Relaxed structures from a DFT study of an O vacancy near the interface of monoclinic HfO2(001) on amorphous SiO2

They can include metastable forms and reference structures, such as a clean host or a free molecule. Learned potentials proposed many of the starting structures, and made any amorphous part.

A reaction's end (HHf50O177Si39, charge +1), relaxed in HSE06:
267
Lattice="11.4649 0 0 0.1224 11.5557 0 0 0 26.6217" pbc="T T T"
O 10.495 1.838 0.11
O 0.53 4.087 0.055
O 2.881 8.651 0.09
O 7.944 8.842 0.108
O 3.452 11.331 0.101
O 1.19 6.742 0.222
O 6.15 4.157 0.317
O 2.783 2.305 0.52
O 9.633 5.301 0.53
O 0.591 9.311 0.513
O 7.455 0.268 0.621
O 5.465 7.026 0.749
Hf 5.691 11.409 0.663
Hf 3.557 6.79 0.928
Hf 10 9.02 0.97
Hf 0.783 2.24 1.22
Hf 7.753 4.496 1.251
Hf 9.123 0.796 1.405
Hf 4.717 3.199 1.388
Hf 0.126 5.593 1.582
Hf 2.403 10.104 1.55
Hf 6.821 8.005 1.675
O 1.192 0.321 1.787
O 8.306 2.693 1.825
O 3.613 4.918 1.768
O 5.85 9.743 1.894
O 10.628 7.36 2.015
O 5.465 1.461 2.372
O 10.123 10.699 2.407
O 0.902 3.783 2.546
O 7.741 6.176 2.472
O 3.278 8.361 2.57
O 10.819 1.753 2.744
O 8.614 8.675 2.728
O 6.299 4.03 2.833
O 1.657 6.273 2.842
O 3.845 10.966 2.797
O 3.532 2.859 3.228
O 10.318 5.12 3.233
O 8.135 0.561 3.287
O 1.24 9.741 3.273
O 5.878 7.585 3.488
Hf 0.21 0.004 3.649
Hf 7.138 2.295 3.682
Hf 2.616 4.626 3.691
Hf 9.491 6.972 3.708
Hf 4.829 9.353 3.743
Hf 3.966 1.061 4.027
Hf 1.763 7.938 4.126
Hf 8.661 10.308 4.098
Hf 10.852 3.36 4.152
Hf 6.311 5.699 4.172
O 1.931 0.794 4.421
O 8.849 3.041 4.519
O 4.316 5.395 4.492
O 6.651 10.026 4.475
O 11.22 7.563 4.579
O 5.856 1.322 5.045
O 1.296 3.644 5.107
O 8.21 5.935 5.13
O 10.537 10.557 5.055
O 3.635 8.256 5.165
O 11.146 1.47 5.344
O 6.597 3.788 5.389
O 2.061 6.082 5.428
O 8.949 8.388 5.389
O 4.374 10.724 5.358
O 3.588 2.059 5.904
O 1.357 8.983 5.924
O 8.275 11.312 5.931
O 10.492 4.392 5.963
O 5.953 6.614 6.053
Hf 1.59 1.747 6.277
Hf 8.476 4.064 6.34
Hf 10.852 8.63 6.338
Hf 6.279 10.967 6.293
Hf 3.926 6.367 6.371
Hf 9.901 0.423 6.705
Hf 5.313 2.763 6.71
Hf 3.101 9.665 6.741
Hf 0.766 5.072 6.781
Hf 7.698 7.351 6.792
O 8.97 2.24 7.144
O 6.731 9.138 7.136
O 2.133 11.455 7.055
O 4.365 4.548 7.156
O 11.309 6.865 7.251
O 6.197 1.057 7.672
O 1.64 3.369 7.722
O 10.866 10.287 7.655
O 8.579 5.659 7.788
O 3.995 7.968 7.777
O 4.782 10.521 7.938
O 0.096 1.297 7.955
O 7.007 3.619 7.985
O 2.44 5.929 8.051
O 9.35 8.196 8.063
O 8.806 0.077 8.534
O 4.263 2.439 8.535
O 1.997 9.306 8.515
O 11.137 4.715 8.629
O 6.651 7.032 8.679
Hf 7.9 1.878 8.88
Hf 5.658 8.8 8.938
Hf 1.076 11.12 8.871
Hf 3.315 4.215 8.969
Hf 10.229 6.514 9.057
Hf 4.675 0.609 9.272
Hf 0.155 2.898 9.37
Hf 7.073 5.212 9.43
Hf 2.477 7.563 9.443
Hf 9.373 9.839 9.358
O 2.695 0.257 9.677
O 7.389 9.502 9.792
O 9.628 2.45 9.87
O 5.092 4.9 9.888
O 0.509 7.124 9.937
O 11.238 10.136 10.211
O 6.575 0.816 10.273
O 2.009 3.182 10.314
O 4.408 7.738 10.403
O 7.34 3.275 10.515
O 8.913 5.447 10.48
O 5.118 10.238 10.508
O 0.455 0.993 10.553
O 2.829 5.598 10.636
O 9.666 7.919 10.792
O 4.317 1.638 11.06
O 2.102 8.847 11.12
O 8.953 10.927 11.169
O 11.235 3.887 11.253
Hf 2.316 1.211 11.53
Hf 7.014 10.576 11.524
Hf 9.209 3.598 11.582
Hf 4.675 5.937 11.629
Hf 0.13 8.253 11.731
Hf 6.112 2.246 11.794
Hf 10.754 11.528 11.84
Hf 3.838 9.465 11.902
Hf 1.553 4.582 12.028
Hf 8.519 6.888 12.304
O 7.401 8.702 12.418
O 3.067 11.159 12.364
O 5 3.87 12.51
O 1.471 6.869 12.584
O 11.005 9.832 12.72
O 9.625 1.662 12.787
O 2.539 2.887 12.844
O 7.193 0.704 12.861
O 7.616 3.092 13.039
O 4.014 7.703 13.005
O 0.698 0.636 13.137
O 9.339 4.964 13.081
O 5.51 10.491 13.087
O 10.514 7.033 13.181
O 3.283 5.385 13.278
H 7.032 8.662 13.31
O 4.778 1.597 13.594
Si 8.24 1.723 13.647
Si 3.986 3.103 13.558
Si 2.721 6.877 13.605
O 0.476 4.735 13.656
Si 10.606 5.547 13.951
Si 5.045 0.052 14.229
O 8.053 7.003 14.282
O 1.611 9.811 14.259
Si 0.844 11.276 14.464
O 3.868 3.492 15.071
O 2.312 7.405 15.076
O 3.951 11.015 15.064
O 10.808 11.024 15.066
O 8.196 1.691 15.264
O 6.154 0.255 15.368
O 10.4 5.334 15.535
Si 1.624 8.801 15.544
O 8.986 9.104 15.521
O 1.551 0.412 15.687
Si 8.242 7.66 15.737
O 11.544 8.648 15.96
Si 10.363 9.773 16.011
Si 6.889 1.391 16.237
Si 2.926 11.127 16.294
O 5.994 2.741 16.423
O 6.785 7.871 16.378
Si 4.6 3.585 16.497
O 2.462 9.608 16.678
O 4.769 5.164 16.753
O 9.034 6.867 16.929
Si 10.256 5.822 17.072
O 3.442 0.342 17.543
O 3.54 2.983 17.539
O 10.212 10.308 17.504
O 0.154 6.543 17.551
O 4.595 7.708 17.628
O 7.201 0.777 17.692
Si 6.104 8.309 17.766
Si 4.206 6.155 17.913
O 6.342 9.893 17.864
O 2.626 6.013 18.108
O 10.009 4.671 18.219
Si 3.087 1.692 18.378
O 1.511 1.689 18.687
Si 7.035 11.081 18.716
Si 1.202 6.363 18.763
Si 10.063 10.585 19.076
O 4.984 5.657 19.234
O 6.678 7.669 19.152
O 10.749 0.372 19.429
O 8.469 10.701 19.377
O 1.314 7.713 19.619
O 3.978 1.719 19.702
Si 10.717 4.369 19.685
O 0.659 5.171 19.704
Si 0.395 1.458 19.843
O 10.747 9.385 19.922
O 5.945 11.38 19.863
O 11.032 2.826 19.98
Si 6.153 6.42 20.036
O 7.388 5.438 20.311
Si 0.725 8.912 20.497
O 1.822 10.113 20.455
Si 4.823 0.776 20.693
O 9.8 4.852 20.927
O 1.191 0.989 21.194
O 5.841 1.704 21.518
Si 8.332 5.002 21.548
O 5.47 6.818 21.46
Si 2.201 11.226 21.584
O 3.806 11.533 21.557
O 5.234 4.192 21.98
O 0.547 8.472 22.05
O 7.754 3.585 22.144
Si 6.253 2.995 22.371
Si 5.039 5.7 22.549
O 8.297 6.184 22.68
O 1.716 10.599 23.02
O 3.546 5.82 23.091
Si 0.748 9.325 23.407
O 6.001 5.846 23.84
O 6.059 2.475 23.902
Si 7.398 6.605 23.977
O 10.78 9.806 23.957
O 7.129 8.168 24.248
O 10.141 0.696 24.336
O 11.24 2.982 24.421
O 1.71 4.678 24.361
Si 3.221 5.173 24.546
O 8.286 10.413 24.498
O 3.53 1.433 24.593
O 1.335 8.402 24.597
O 10.713 5.498 24.764
Si 9.813 10.763 24.802
Si 4.807 2.433 24.897
O 4.14 3.89 24.932
Si 0.335 4.357 25.065
Si 11.096 1.612 25.212
O 8.148 6.026 25.298
Si 7.282 9.41 25.288
O 1.131 1.084 25.692
O 3.45 6.219 25.698
O 5.952 10.193 25.715
Si 9.683 6.208 25.776
Si 2.768 1.101 25.985
O 10.146 7.712 26.021
Si 1.383 8.219 26.193
O 5.208 1.832 26.372
O 9.973 10.763 26.422
